Relaxed surfaces of SrGeO3 (C2/c)

Miller indices refer to the conventional cell with roughly a = 12.5 Å, b = 7.3 Å, c = 11.3 Å, beta = 111.3°. A slab's termination, or an adsorbate's site, needn't be the most stable one. Unless it was free, the lattice is the bulk crystal's, which may come from another functional.

A (10-1) slab with OH added as an adsorbate (12 Ge, 1 H, 37 O and 12 Sr atoms, net moment 1 μB), relaxed in r2SCAN with the first 30 atoms held:
62
Lattice="7.2726 0 0 0 13.4813 0 0 0 25.7666" pbc="T T F"
O 0.906 2.546 6.574
O 2.73 9.287 6.574
Sr 1.969 4.418 7.691
Sr 1.667 11.158 7.691
Ge 0.388 1.526 7.814
Ge 3.248 8.266 7.814
O 5.877 1.474 8.1
O 5.032 8.214 8.1
O 2.857 6.626 8.198
O 0.78 13.366 8.198
O 4.12 3.802 8.331
O 6.788 10.543 8.331
Ge 4.826 2.47 9.137
Ge 6.083 9.21 9.137
Sr 5.345 5.878 9.236
Sr 5.564 12.619 9.236
O 1.077 2.385 9.301
O 2.559 9.125 9.301
O 0.644 5.067 9.843
O 2.993 11.808 9.843
O 4.092 1.256 10.114
O 6.817 7.997 10.114
O 5.809 3.38 10.362
O 5.1 10.121 10.362
Ge 0.315 3.488 10.472
Ge 3.322 10.228 10.472
Sr 1.915 0.413 10.749
Sr 1.721 7.153 10.749
O 4.273 6.291 11.278
O 6.636 13.032 11.278
O 0.708 2.704 11.937
O 2.997 9.493 11.993
Sr 5.341 1.858 12.471
Sr 5.544 8.572 12.483
Ge 3.95 5.527 12.789
Ge 6.94 12.309 12.825
O 2.167 5.674 12.893
O 1.441 12.414 12.938
O 3.183 1.005 13.207
O 0.454 7.789 13.174
O 4.238 3.941 13.399
O 6.595 10.695 13.369
O 4.731 6.624 13.945
Sr 1.745 3.19 13.961
Sr 1.869 9.864 14.008
Ge 1.187 6.56 14.138
O 6.22 13.334 14.106
Ge 2.398 13.314 14.189
O 6.541 2.465 14.505
O 0.494 5.232 14.951
O 3.055 11.952 15.005
O 4.44 9.079 15.072
O 2.256 7.546 15.167
O 1.426 0.868 15.277
Ge 4.04 7.432 15.44
Sr 5.22 11.25 15.426
Ge 6.943 1.127 15.517
Sr 5.686 4.47 15.658
O 6.261 13.227 16.433
O 4.548 6.397 16.671
O 6.854 2.251 16.998
H 7.011 1.822 17.844

A (023) slab (30 Ge, 90 O and 30 Sr atoms), relaxed in r2SCAN with the first 83 atoms held:
150
Lattice="12.5626 0 0 2.1827 15.1364 0 0 0 30.9009" pbc="T T F"
Ge 4.849 10.92 12.032
Ge 14.128 10.973 12.088
O 6.72 2.851 12.547
O 5.281 5.202 12.474
O 3.793 2.871 12.567
O 1.243 4.986 12.616
O 11.513 0.414 12.742
O 9.33 5.077 12.681
O 7.464 0.203 12.859
O 5.475 12.252 12.907
Sr 11.605 13.826 12.93
Sr 3.263 13.854 12.893
O 2.989 0.264 12.953
O 13.562 12.313 13
Sr 7.384 13.798 12.966
O 9.513 12.101 13.118
O 11.696 7.439 13.178
O 7.221 7.53 13.243
O 4.671 9.645 13.292
O 1.744 9.664 13.312
O 3.183 7.313 13.385
Ge 6.898 1.543 13.772
Ge 3.615 1.596 13.827
Ge 3.207 8.898 14.03
O 9.489 8.86 14.067
Sr 7.373 4.947 14.19
Sr 11.593 4.91 14.217
Sr 3.152 4.985 14.163
O 5.257 1.035 14.314
Ge 11.538 0.997 14.35
Ge 11.13 8.299 14.553
Ge 7.847 8.352 14.608
O 11.562 2.582 14.995
O 0.439 0.231 15.068
O 10.074 0.25 15.088
O 7.525 2.365 15.137
O 3.049 2.456 15.202
O 7.415 12.93 15.262
O 11.757 9.631 15.428
Sr 9.544 11.233 15.414
O 3.366 12.718 15.38
O 7.281 9.692 15.521
Sr 5.323 11.205 15.45
Sr 13.665 11.177 15.487
O 11.453 12.779 15.473
O 3.232 9.481 15.638
O 5.415 4.818 15.699
O 0.939 4.909 15.764
O 8.025 7.044 15.833
O 10.952 7.024 15.813
O 9.464 4.693 15.906
Ge 2.8 14.059 16.293
Ge 12.079 14.112 16.348
O 3.207 6.239 16.587
Ge 9.489 6.277 16.551
Sr 1.091 2.327 16.711
Sr 5.312 2.289 16.737
Sr 9.433 2.365 16.684
O 13.721 13.551 16.834
Ge 7.439 13.513 16.871
Ge 1.565 5.731 17.129
Ge 4.849 5.678 17.074
O 7.464 15.097 17.516
O 8.903 12.746 17.588
O 5.976 12.766 17.609
O 3.426 14.881 17.658
O 11.513 14.972 17.723
O 13.696 10.309 17.783
O 5.475 7.011 17.948
Sr 3.263 8.613 17.934
O 9.647 10.098 17.901
O 13.562 7.072 18.042
Sr 7.384 8.557 18.008
Sr 11.605 8.585 17.971
O 5.171 10.159 17.994
O 11.696 2.197 18.22
O 9.513 6.86 18.159
O 7.221 2.289 18.285
O 4.671 4.403 18.334
O 3.183 2.072 18.427
O 1.744 4.423 18.354
Ge 9.081 11.438 18.813
Ge 5.797 11.491 18.869
O 11.575 6.186 7.541
O 11.566 12.545 8.248
O 6.216 14.332 8.969
O 9.291 14.33 9.063
Ge 11.598 6.326 9.179
Sr 11.565 10.336 9.302
Ge 10.947 13.642 9.372
Ge 7.667 14.033 9.796
O 11.634 7.891 10.032
O 13.015 5.535 10.095
O 10.121 5.698 10.125
O 11.742 15.017 10.115
Sr 3.434 1.353 10.22
O 5.253 3.084 10.181
Sr 7.419 1.426 10.407
Sr 11.282 1.502 10.502
O 9.309 2.904 10.546
O 1.154 2.624 10.567
O 5.457 9.864 10.849
O 13.367 10.101 10.847
O 7.926 12.521 10.788
O 10.821 12.562 10.847
O 9.599 10.066 10.889
O 5.408 0.162 11.041
Ge 0.647 4.155 11.203
Ge 9.925 4.346 11.235
Ge 9.375 11.683 11.431
Sr 13.509 7.586 11.598
Sr 9.674 7.753 11.554
O 3.199 11.587 11.697
Ge 5.259 3.61 11.796
O 11.539 3.73 11.794
Sr 5.316 7.646 11.825
Sr 5.373 14.847 18.904
Ge 3.187 3.659 19.072
O 9.526 3.533 19.168
Sr 9.677 14.833 19.162
Sr 13.569 14.783 19.157
O 7.424 10.877 19.305
Ge 13.745 10.824 19.411
Ge 11.16 2.951 19.674
Ge 7.866 3.062 19.7
O 2.623 9.973 20.081
O 12.274 10.087 20.079
O 9.778 12.326 20.091
O 5.068 12.464 20.11
O 13.903 12.382 20.204
O 11.789 4.409 20.347
Sr 9.755 5.783 20.296
O 7.354 4.583 20.378
Sr 5.19 5.686 20.42
Sr 1.098 5.933 20.443
O 3.443 7.348 20.526
O 11.645 14.505 20.649
O 3.223 4.246 20.679
O 11.335 7.556 20.699
O 10.972 1.615 20.83
O 8.055 1.713 20.856
Ge 2.811 8.699 21.402
Ge 12.081 8.912 21.49
Ge 9.49 0.845 21.632
Sr 3.425 11.769 21.619
Sr 11.537 12.23 21.603
O 13.715 8.163 21.774
O 3.643 9.641 22.546
O 11.531 9.992 22.667
O 9.523 0.6 23.271

A (111) slab (18 Ge, 54 O and 18 Sr atoms), relaxed in r2SCAN with the first 52 atoms held:
90
Lattice="7.2579 0 0 0.0966 13.4084 0 0 0 32.3272" pbc="T T F"
Sr 0.018 0.214 12.019
Sr 7.278 6.869 12.081
O 2.993 10.215 12.055
Ge 6.666 10.259 12.083
O 4.778 1.138 12.626
O 2.573 7.577 12.783
O 6.009 11.498 13.075
O 1.198 4.655 13.151
O 0.457 9.318 13.206
Ge 2.25 9.175 13.323
Sr 3.696 5.572 13.701
Sr 3.744 12.276 13.701
Ge 5.142 1.968 14.078
O 6.935 1.826 14.196
O 6.194 6.489 14.251
O 1.479 13.054 14.326
O 4.819 3.566 14.619
O 2.614 10.005 14.776
Ge 0.726 0.884 15.318
O 4.399 0.928 15.347
Sr 0.114 4.274 15.32
Sr 0.116 10.929 15.382
Ge 5.867 7.33 15.704
O 4.075 7.232 15.85
O 2.303 5.129 16.036
O 4.866 11.713 16.111
O 6.237 8.92 16.216
O 1.445 2.096 16.291
O 7.028 13.402 16.477
Ge 5.236 13.303 16.623
Sr 3.729 9.704 16.945
Sr 3.635 2.951 17.007
Ge 3.022 6.341 17.009
O 6.608 6.297 16.98
O 1.231 10.628 17.551
O 6.187 3.659 17.708
O 2.366 7.58 18.001
O 4.812 0.736 18.076
O 4.072 5.399 18.131
Ge 5.864 5.257 18.249
Sr 0.052 1.653 18.626
Sr 0.101 8.358 18.626
Ge 1.595 11.458 19.004
O 3.388 11.316 19.121
O 2.55 2.57 19.176
O 5.094 9.135 19.252
O 1.272 13.056 19.544
O 6.229 6.087 19.702
Sr 3.728 0.356 20.246
Ge 4.437 10.374 20.244
Sr 3.731 7.011 20.308
O 0.852 10.418 20.273
O 0.689 6.768 7.887
Sr 0.42 9.025 8.824
O 3.257 5.822 9.195
Ge 1.499 6.149 9.248
O 2.521 10.246 9.298
O 4.878 3.353 9.55
Ge 4.32 4.789 10.256
O 0.76 4.914 10.328
O 1.445 7.597 10.291
Sr 3.512 1.662 10.622
Sr 3.78 8.093 10.594
Ge 2.263 11.185 10.705
O 5.99 9.093 11.013
O 0.462 11.234 10.967
O 2.706 12.802 11.097
O 5.086 6.023 11.225
O 1.201 2.203 11.342
O 3.236 4.055 11.548
Ge 1.449 3.89 11.624
Ge 2.323 3.367 20.67
O 0.539 3.384 20.797
O 5.907 1.386 20.94
O 1.295 7.741 21.038
O 5.283 11.644 20.994
O 2.732 4.95 21.331
O 3.386 9.372 21.327
Sr 0.263 5.708 21.647
Ge 1.592 9.388 21.591
O 2.988 2.31 21.915
Sr 0.136 12.277 21.949
Ge 6.71 2.49 21.964
O 2.465 13.096 22.471
O 6.015 3.9 22.733
O 0.893 10.061 22.962
O 0.407 1.557 23.12
Ge 2.182 1.198 23.212
Sr 3.853 3.837 23.596
O 2.891 1.98 24.551

A (101) slab (24 Ge, 72 O and 24 Sr atoms), relaxed in r2SCAN with the first 60 atoms held:
120
Lattice="7.2726 0 0 0 19.6901 0 0 0 30.4243" pbc="T T F"
O 4.081 9.728 12.203
O 6.828 19.573 12.203
Sr 5.409 7.357 12.434
Sr 5.5 17.202 12.434
Ge 3.291 2.105 12.696
O 6.573 4.899 12.682
Ge 0.345 11.95 12.696
O 4.336 14.744 12.682
O 5.083 1.941 12.771
O 5.826 11.786 12.771
O 0.679 7.806 13.34
O 2.958 17.651 13.34
O 2.549 0.695 13.538
Ge 6.133 0.695 13.538
Sr 1.818 5.618 13.538
O 1.087 10.54 13.538
Ge 4.776 10.54 13.538
Sr 1.818 15.463 13.538
O 2.958 3.429 13.737
O 0.679 13.274 13.737
O 5.826 9.294 14.306
O 5.083 19.139 14.306
O 4.336 6.336 14.395
Ge 0.345 9.13 14.381
O 6.573 16.181 14.395
Ge 3.291 18.976 14.381
Sr 5.5 3.878 14.643
Sr 5.409 13.723 14.643
O 6.828 1.507 14.874
O 4.081 11.352 14.874
O 0.445 4.413 15.55
O 3.191 14.258 15.55
Sr 1.772 2.042 15.782
Sr 1.864 11.887 15.782
Ge 3.982 6.635 16.043
O 0.7 9.429 16.03
Ge 6.927 16.48 16.043
O 2.937 19.274 16.03
O 2.19 6.471 16.118
O 1.447 16.316 16.118
O 4.315 2.491 16.687
O 6.594 12.336 16.687
Sr 5.454 0.303 16.886
Ge 1.14 5.225 16.886
O 4.724 5.225 16.886
Sr 5.454 10.148 16.886
Ge 2.497 15.07 16.886
O 6.185 15.07 16.886
O 4.315 7.959 17.085
O 6.594 17.804 17.085
O 0.7 1.021 17.742
Ge 3.982 3.815 17.728
O 2.19 3.979 17.654
O 2.937 10.866 17.742
Ge 6.927 13.66 17.728
O 1.447 13.824 17.654
Sr 1.772 8.408 17.99
Sr 1.864 18.253 17.99
O 0.445 6.037 18.222
O 3.191 15.882 18.222
O 5.964 8.86 8.534
O 4.945 18.706 8.534
O 2.968 5.158 8.826
O 0.669 15.003 8.826
Sr 1.817 3.211 9.335
Sr 1.819 13.056 9.335
O 1.311 7.553 9.424
O 2.325 17.398 9.424
Ge 6.804 7.839 9.601
Ge 4.104 17.684 9.601
Ge 2.386 6.218 10.018
Ge 1.25 16.063 10.018
O 6.714 3.239 10.108
O 4.195 13.084 10.108
O 6.175 6.221 10.175
O 4.734 16.066 10.175
Sr 5.344 0.925 10.264
Sr 5.565 10.77 10.264
O 2.93 1.884 11.01
Ge 6.846 4.746 10.977
O 1.361 5.012 10.965
O 0.706 11.729 11.01
Ge 4.063 14.591 10.977
O 2.276 14.857 10.965
O 6.765 8.843 11.067
O 4.144 18.688 11.067
O 3.188 6.957 11.365
O 0.449 16.802 11.365
Sr 1.859 9.056 11.516
Sr 1.777 18.901 11.516
Sr 5.496 6.71 18.908
Sr 5.413 16.555 18.908
O 6.824 8.808 19.059
O 4.085 18.653 19.059
Ge 0.427 1.174 19.448
O 4.342 4.036 19.414
O 3.129 6.922 19.357
Ge 3.209 11.019 19.448
O 6.567 13.881 19.414
O 0.508 16.767 19.357
O 5.912 0.909 19.46
O 4.997 10.754 19.46
Sr 1.929 4.995 20.16
O 2.539 9.544 20.25
Sr 1.707 14.84 20.16
O 1.098 19.389 20.25
O 0.559 2.681 20.317
O 3.078 12.526 20.317
Ge 6.022 9.547 20.407
Ge 4.887 19.392 20.407
Ge 3.168 7.926 20.823
Ge 0.468 17.771 20.823
O 4.947 8.212 21.001
O 5.962 18.057 21.001
Sr 5.456 2.709 21.09
Sr 5.453 12.554 21.09
O 4.305 0.762 21.598
O 6.604 10.607 21.598
O 2.328 6.905 21.89
O 1.308 16.75 21.89

A (011) slab (24 Ge, 72 O and 24 Sr atoms), relaxed in r2SCAN with the first 46 atoms held:
120
Lattice="12.5626 0 0 -4.0986 12.767 0 0 0 27.3332" pbc="T T F"
O 1.133 11.313 11.647
O -2.916 11.129 11.804
Ge 4.849 6.633 11.867
Ge 1.565 6.696 11.91
O 5.171 11.207 11.884
Sr 9.433 3.308 12.139
Sr 3.263 9.68 12.131
Sr 5.312 3.245 12.206
Sr 1.091 3.276 12.172
Sr 7.384 9.64 12.214
Sr -0.958 9.66 12.172
Ge -3.481 12.624 12.434
O 5.475 8.112 12.461
O 1 8.191 12.54
Ge 5.797 12.686 12.478
O 9.513 8.006 12.697
Ge 1.158 12.202 13.109
O 7.439 12.232 13.066
O 5.281 1.116 13.428
O 4.671 5.633 13.353
O 1.744 5.656 13.369
O 1.243 0.932 13.611
O 9.33 1.034 13.656
O -0.866 3.448 13.677
O 7.221 3.55 13.722
O 3.183 3.365 13.905
O -0.305 11.616 13.98
O 2.621 11.593 13.964
Ge 3.207 5.046 14.224
O 9.489 5.016 14.267
O 7.415 9.242 14.636
O 3.366 9.058 14.793
Ge -1.432 4.562 14.855
Ge 7.847 4.625 14.899
O -1.11 9.136 14.873
Sr 3.152 1.237 15.127
Sr 9.544 7.609 15.119
Sr 7.373 1.205 15.161
Sr 11.593 1.173 15.194
Sr 1.103 7.568 15.203
Sr 5.323 7.589 15.161
O -0.806 6.041 15.449
Ge 2.8 10.552 15.423
O 7.281 6.119 15.529
Ge -0.484 10.615 15.467
O 3.232 5.935 15.686
O -0.895 7.378 7.838
O 3.949 7.046 7.893
O 3.272 3.239 8.07
O 7.218 3.153 8.084
O 6.526 8.227 8.067
O 9.356 9.146 8.198
Ge 4.806 8.325 8.492
O 11.536 0.514 8.683
Ge -1.492 8.696 8.71
Ge 7.832 8.954 9.03
O 7.371 0.336 9.198
Sr 3.13 5.226 9.234
O -0.839 10.231 9.153
Sr -2.985 11.856 9.205
O 2.95 0.54 9.275
Sr -0.982 5.453 9.316
Sr 5.351 11.923 9.299
Sr 0.929 12.08 9.34
Ge 6.959 2.034 9.358
Ge 3.497 2.192 9.401
Sr 7.39 5.082 9.363
O 4.278 9.661 9.366
O 7.401 10.442 9.747
O 5.221 1.788 9.863
Ge 11.558 1.504 10.068
O -1.001 3.209 10.278
O 7.989 7.718 10.315
O -1.668 7.904 10.377
O 5.402 5.594 10.622
O 0.928 5.662 10.7
O 7.48 2.992 10.777
O 3.084 3.189 10.82
O 9.522 5.506 10.802
O 0.421 0.943 11.015
O 10.107 0.968 11.029
Ge 9.484 7.192 11.191
O 3.202 7.119 11.302
O 1.163 10.13 16.031
Ge 7.443 10.056 16.142
O 8.043 3.539 16.318
O 10.919 3.513 16.304
O 5.38 1.293 16.513
O 7.405 11.743 16.531
O 0.984 1.49 16.556
O 3.437 11.587 16.633
O -1.037 11.654 16.712
O 6.034 9.344 16.956
O 8.939 9.53 17.018
O 9.465 1.272 17.055
Ge 9.468 2.978 17.265
O 3.243 2.693 17.47
O 9.527 6.806 17.586
Ge 4.966 2.289 17.932
Ge 1.504 2.447 17.975
Sr 3.436 5.168 17.993
Sr -0.986 5.326 18.035
O 0.088 7.587 17.967
Sr 5.347 11.796 18.018
Sr -3.025 12.167 17.97
O 5.513 3.941 18.058
O 1.093 4.145 18.135
Sr 7.35 5.393 18.128
Sr 1.236 12.022 18.099
O 5.204 7.017 18.18
Ge 9.096 8.294 18.303
Ge 5.857 8.552 18.623
O 9.491 3.968 18.651
Ge -0.44 8.924 18.842
O 7.572 8.102 19.135
O 1.246 1.329 19.25
O 5.192 1.242 19.263
O -2.161 9.022 19.266
O 0.416 10.203 19.44
O 5.261 9.87 19.495
